Relaxed structures: I-42d CuInSe2(101) on R-3c Al2O3(01-12)

2 cells of CuInSe2(101) on 3 of Al2O3(01-12), with [1-1-1] along [20-2-1]; the film is strained by +0.3% and −3.2% in the plane and +1.8% along its normal. The learned potential PET-MAD placed the film on the substrate, for up to three pairs of terminations. DFT then relaxed up to 6 Å on each side of the interface, with the rest of the substrate held and the rest of the film rigid, and the same atoms of each slab alone.

The interface (60 Al, 20 Cu, 20 In, 90 O and 40 Se atoms), relaxed in r2SCAN+rVV10:
230
Lattice="4.7491 5.1145 0 -9.4981 5.1145 0 0 0 57.6" pbc="T T F"
O -1.608 1.017 7.197
O -5.515 3.575 7.199
O -0.766 3.575 7.199
O -6.357 6.132 7.197
O -1.608 6.132 7.197
O -5.515 8.689 7.199
Al -0.135 0.123 7.606
Al -2.239 2.68 7.606
Al -4.884 5.237 7.606
Al -0.135 5.237 7.606
Al -6.988 7.795 7.606
Al -2.239 7.795 7.606
O 0.93 1.597 8.112
O -3.304 4.154 8.112
O 1.445 4.154 8.112
O -3.819 6.712 8.112
O 0.93 6.712 8.112
O -3.304 9.268 8.112
Al -4.731 3.032 8.888
Al 0.019 3.032 8.888
Al -7.141 5.589 8.887
Al -2.392 5.589 8.887
Al 2.357 5.589 8.887
Al -4.731 8.146 8.888
O -1.639 2.291 9.336
O -5.484 4.849 9.337
O -0.735 4.849 9.337
O 4.014 4.849 9.337
O -6.388 7.406 9.336
O -1.639 7.406 9.336
O -4.013 3.118 10.614
O 0.736 3.118 10.614
O -7.86 5.676 10.613
O -3.111 5.676 10.613
O 1.638 5.676 10.613
O -4.013 8.232 10.614
Al -2.373 2.348 10.999
Al -4.75 4.905 11
Al -0.001 4.905 11
Al -7.122 7.462 10.999
Al -2.373 7.463 10.999
Al -4.75 10.02 11
O -0.92 1.233 11.707
O -6.203 3.791 11.707
O -1.454 3.791 11.707
O 3.295 3.791 11.707
O -5.669 6.348 11.707
O -0.92 6.348 11.707
Al -4.749 2.676 12.415
Al 0 2.676 12.415
Al -7.124 5.233 12.415
Al -2.375 5.233 12.415
Al 2.375 5.233 12.415
Al -4.749 7.79 12.415
O -3.102 1.909 12.77
O 1.647 1.909 12.77
O -4.022 4.466 12.77
O 0.727 4.466 12.77
O -3.102 7.023 12.77
O -4.022 9.58 12.77
O -0.727 2.763 14.115
O -6.396 5.32 14.115
O -1.647 5.32 14.115
O 3.102 5.32 14.115
O -5.476 7.878 14.115
O -0.727 7.878 14.115
Al -2.374 1.996 14.471
Al -4.749 4.553 14.471
Al 0 4.553 14.471
Al -7.124 7.11 14.471
Al -2.374 7.11 14.471
Al -4.749 9.668 14.471
O -3.295 3.438 15.179
O 1.454 3.438 15.179
O -8.578 5.995 15.179
O -3.829 5.995 15.179
O 0.92 5.995 15.179
O -3.295 8.553 15.179
Al 0 2.323 15.887
Al -7.124 4.881 15.887
Al -2.374 4.881 15.887
Al 2.374 4.881 15.887
Al -4.749 7.438 15.887
Al 0 7.438 15.887
O -1.647 1.556 16.242
O -5.476 4.113 16.242
O -0.727 4.113 16.242
O -6.396 6.671 16.242
O -1.647 6.671 16.242
O -5.476 9.228 16.242
O -4.022 2.411 17.587
O 0.727 2.411 17.587
O -7.851 4.968 17.587
O -3.102 4.968 17.587
O 1.647 4.968 17.587
O -4.022 7.525 17.587
Al -2.375 1.643 17.942
Al -4.749 4.201 17.942
Al 0 4.201 17.942
Al -7.124 6.758 17.942
Al -2.374 6.758 17.942
Al -4.749 9.315 17.942
O -0.921 0.528 18.633
O -1.455 3.088 18.64
O -5.667 5.642 18.636
O -0.921 5.642 18.643
O -6.203 8.198 18.637
O -1.452 8.194 18.642
Al 0.005 1.967 19.339
Al -7.128 4.521 19.342
Al 2.375 4.522 19.336
Al -2.375 4.531 19.354
Al -4.748 7.08 19.36
Al -0.009 7.084 19.367
O -4.014 3.756 19.745
O 0.732 3.762 19.734
O -7.85 6.318 19.729
O -3.103 6.315 19.745
O 1.636 6.312 19.73
O -4.016 8.866 19.738
O -0.741 2.028 20.996
O -6.385 4.57 20.998
O -1.634 4.604 21.035
O 3.101 4.587 21.003
O -5.456 7.139 21.04
O -0.725 7.125 21.058
Al 0.016 3.86 21.448
Al -7.098 6.391 21.437
Al 2.363 6.397 21.424
Al -4.739 3.848 21.467
Al -2.401 6.413 21.47
Al -4.745 8.912 21.469
O -3.29 2.716 22.194
O 1.444 2.716 22.187
O -8.583 5.261 22.181
O -3.796 5.27 22.246
O 0.954 5.278 22.239
O -3.302 7.835 22.266
Al -0.07 1.643 22.689
Al -7.017 4.201 22.728
Al -2.255 4.159 22.738
Al 2.48 4.18 22.709
Al -4.883 6.753 22.942
Al -0.057 6.791 22.851
O -0.75 3.299 23.134
O 3.207 5.845 23.13
O -6.426 5.867 23.106
O -5.523 3.334 23.16
O -1.58 5.861 23.206
O -5.551 8.448 23.157
Cu -2.189 5.863 25.047
Cu -1.296 0.73 25.184
Se 1.319 6.849 25.265
Se -4.479 6.238 25.391
Cu -6.376 5.04 26.174
Se -8.77 5.261 26.252
Cu 1.309 4.942 26.508
Se -1.157 4.796 26.799
In -4.918 8.041 27.133
In -2.991 3.065 27.417
Se -5.429 3.773 28.007
Se 2.183 3.521 28.053
In 0.71 1.428 28.598
In -1.621 6.556 28.648
Se -1.719 1.932 29.435
Se -4.028 7.092 29.419
Cu 1.928 4.995 29.959
Cu -5.181 5.077 30.004
Se -7.479 5.391 30.588
Se -0.355 5.391 30.588
Cu -1.635 3.486 31.281
Cu -4.009 8.601 31.281
Se -3.916 4.064 31.765
Se 3.208 4.064 31.765
In -7.556 7.066 32.581
In -0.433 7.066 32.581
Se -0.484 2.664 33.23
Se -2.858 7.778 33.23
In -3.992 5.548 33.911
In 3.132 5.548 33.911
Se -6.426 6.05 34.701
Se 0.698 6.05 34.701
Cu -0.426 4 35.233
Cu -2.801 9.115 35.233
Se -2.716 4.374 35.86
Se -5.091 9.489 35.86
Cu -3.996 2.469 36.553
Cu -6.371 7.584 36.553
Se 0.847 3.047 37.037
Se -1.528 8.161 37.037
In -0.419 0.934 37.853
In -2.794 6.048 37.853
Se -2.845 1.647 38.501
Se -5.219 6.761 38.501
In -6.353 4.531 39.183
In 0.771 4.531 39.183
Se -8.787 5.032 39.973
Se -1.663 5.032 39.973
Cu -2.788 2.983 40.505
Cu -5.162 8.098 40.505
Se -5.077 3.357 41.132
Se 2.046 3.357 41.132
Cu 0.766 1.452 41.825
Cu -1.608 6.567 41.825
Se -1.514 2.03 42.309
Se -3.889 7.144 42.309
In -5.155 5.031 43.125
In 1.969 5.031 43.125
Se -7.58 5.744 43.773
Se -0.457 5.744 43.773
In -1.59 3.514 44.455
In -3.965 8.628 44.455
Se -4.021 4.003 45.235
Se 3.103 4.003 45.235
Cu -7.572 7.092 45.79
Cu -0.449 7.093 45.79
Se -0.364 2.332 46.415
Se -2.738 7.446 46.415
Cu -3.87 5.42 47.184
Cu 3.253 5.42 47.184
Se -6.229 5.993 47.46
Se 0.895 5.993 47.46
In -0.518 3.994 48.449
In -2.892 9.109 48.449
In -4.329 2.835 49.019
In -6.704 7.949 49.019
Se -2.816 4.846 49.249
Se 4.307 4.846 49.249
Se 0.727 2.947 50.415
Se -1.647 8.062 50.415

The strained slab of I-42d CuInSe2(101) alone (20 Cu, 20 In and 40 Se atoms), relaxed in r2SCAN+rVV10:
80
Lattice="4.7491 5.1145 0 -9.4981 5.1145 0 0 0 40.32" pbc="T T F"
Se -5.319 6.695 7.423
Se 1.804 6.695 7.423
Cu -1.006 0.729 8.184
Cu -3.381 5.844 8.184
Cu -5.973 5.011 8.846
Cu 1.151 5.011 8.846
Se -8.543 5.02 9.005
Se -1.42 5.02 9.005
In -2.787 2.852 9.663
In -5.161 7.966 9.663
Se -5.175 3.622 10.514
Se 1.949 3.622 10.514
In 0.699 1.414 11.126
In -1.675 6.529 11.126
Se -1.716 1.96 11.901
Se -4.09 7.074 11.901
Cu -5.197 5.031 12.463
Cu 1.926 5.03 12.463
Se -7.493 5.379 13.07
Se -0.369 5.379 13.07
Cu -1.649 3.474 13.763
Cu -4.024 8.588 13.763
Se -3.93 4.052 14.246
Se 3.194 4.052 14.246
In -7.57 7.053 15.062
In -0.447 7.053 15.062
Se -0.498 2.651 15.711
Se -2.873 7.766 15.711
In -4.006 5.536 16.393
In 3.118 5.536 16.393
Se -6.44 6.037 17.183
Se 0.684 6.037 17.183
Cu -0.441 3.988 17.715
Cu -2.815 9.102 17.715
Se -2.731 4.362 18.342
Se -5.105 9.476 18.342
Cu -4.01 2.457 19.035
Cu -6.385 7.571 19.035
Se 0.833 3.034 19.518
Se -1.542 8.149 19.518
In -0.433 0.921 20.334
In -2.808 6.036 20.334
Se -2.859 1.634 20.983
Se -5.234 6.749 20.983
In -6.367 4.519 21.665
In 0.757 4.519 21.665
Se -8.801 5.02 22.455
Se -1.677 5.02 22.455
Cu -2.802 2.971 22.986
Cu -5.176 8.085 22.986
Se -5.092 3.345 23.614
Se 2.032 3.345 23.614
Cu 0.752 1.44 24.307
Cu -1.622 6.554 24.307
Se -1.528 2.017 24.79
Se -3.903 7.132 24.79
In -5.169 5.019 25.606
In 1.955 5.019 25.606
Se -7.595 5.731 26.255
Se -0.471 5.731 26.255
In -1.604 3.501 26.936
In -3.979 8.616 26.936
Se -4.035 3.99 27.716
Se 3.089 3.99 27.716
Cu -7.587 7.08 28.271
Cu -0.463 7.08 28.271
Se -0.378 2.319 28.896
Se -2.752 7.434 28.896
Cu -3.885 5.408 29.665
Cu 3.239 5.408 29.665
Se -6.243 5.981 29.941
Se 0.88 5.981 29.941
In -0.532 3.982 30.93
In -2.907 9.096 30.93
In -4.344 2.822 31.5
In -6.718 7.937 31.5
Se -2.831 4.833 31.731
Se 4.293 4.833 31.731
Se 0.713 2.935 32.897
Se -1.662 8.05 32.897

The strained slab of I-42d CuInSe2(101) alone (20 Cu, 20 In and 40 Se atoms), relaxed in r2SCAN+rVV10:
80
Lattice="4.7491 5.1145 0 -9.4981 5.1145 0 0 0 40.32" pbc="T T F"
Se -2.041 4.073 7.428
Se -4.413 9.182 7.426
Se -5.327 5.333 8.607
Se 1.798 5.338 8.607
In -7.831 5.683 8.785
In -0.707 5.687 8.783
In -1.978 2.462 9.412
In -4.353 7.572 9.412
Se 0.467 2.145 10.389
Se -1.91 7.257 10.391
Cu -5.474 4.241 10.726
Cu 1.654 4.24 10.725
Se -3.203 3.671 11.412
Se -5.575 8.784 11.411
Cu -9.034 5.566 12.099
Cu -1.909 5.563 12.101
Se 0.388 5.049 12.615
Se -6.737 5.051 12.615
In -3.08 2.037 13.416
In -5.454 7.152 13.416
Se -0.654 1.324 14.065
Se -3.028 6.439 14.065
In 0.48 3.554 14.746
In -1.895 8.669 14.746
Se -4.21 3.053 15.536
Se -6.585 8.168 15.536
Cu -3.085 5.102 16.068
Cu 4.038 5.103 16.068
Se -7.919 4.728 16.695
Se -0.796 4.728 16.695
Cu -6.64 6.633 17.388
Cu 0.484 6.633 17.388
Se -4.359 6.056 17.872
Se 2.765 6.056 17.872
In -0.718 3.054 18.688
In -3.093 8.169 18.688
Se 1.707 2.341 19.337
Se -0.667 7.456 19.337
In -4.283 4.572 20.018
In 2.841 4.572 20.018
Se -1.849 4.07 20.808
Se -4.223 9.185 20.808
Cu -7.848 6.12 21.34
Cu -0.724 6.12 21.34
Se -5.558 5.745 21.967
Se 1.565 5.745 21.967
Cu -1.904 2.536 22.66
Cu -4.279 7.651 22.66
Se 0.377 1.958 23.144
Se -1.998 7.073 23.144
In -5.481 4.071 23.96
In 1.643 4.071 23.96
Se -3.055 3.359 24.608
Se -5.43 8.473 24.608
In -9.045 5.589 25.29
In -1.922 5.589 25.29
Se -6.612 5.087 26.08
Se 0.512 5.087 26.08
Cu -3.112 2.022 26.612
Cu -5.487 7.137 26.612
Se -0.823 1.648 27.239
Se -3.197 6.762 27.239
Cu 0.457 3.553 27.932
Cu -1.917 8.668 27.932
Se -4.394 2.964 28.422
Se 2.73 2.964 28.422
In -3.166 5.087 29.233
In 3.958 5.087 29.233
Se -7.814 4.454 29.822
Se -0.69 4.454 29.822
In -6.751 6.704 30.669
In 0.372 6.704 30.669
Se -1.845 1.159 31.307
Se -4.219 6.273 31.307
Cu -0.079 2.967 31.509
Cu -2.453 8.081 31.509
Cu -4.902 4.258 32.105
Cu 2.222 4.258 32.105
Se 1.621 2.24 32.894
Se -0.754 7.354 32.894
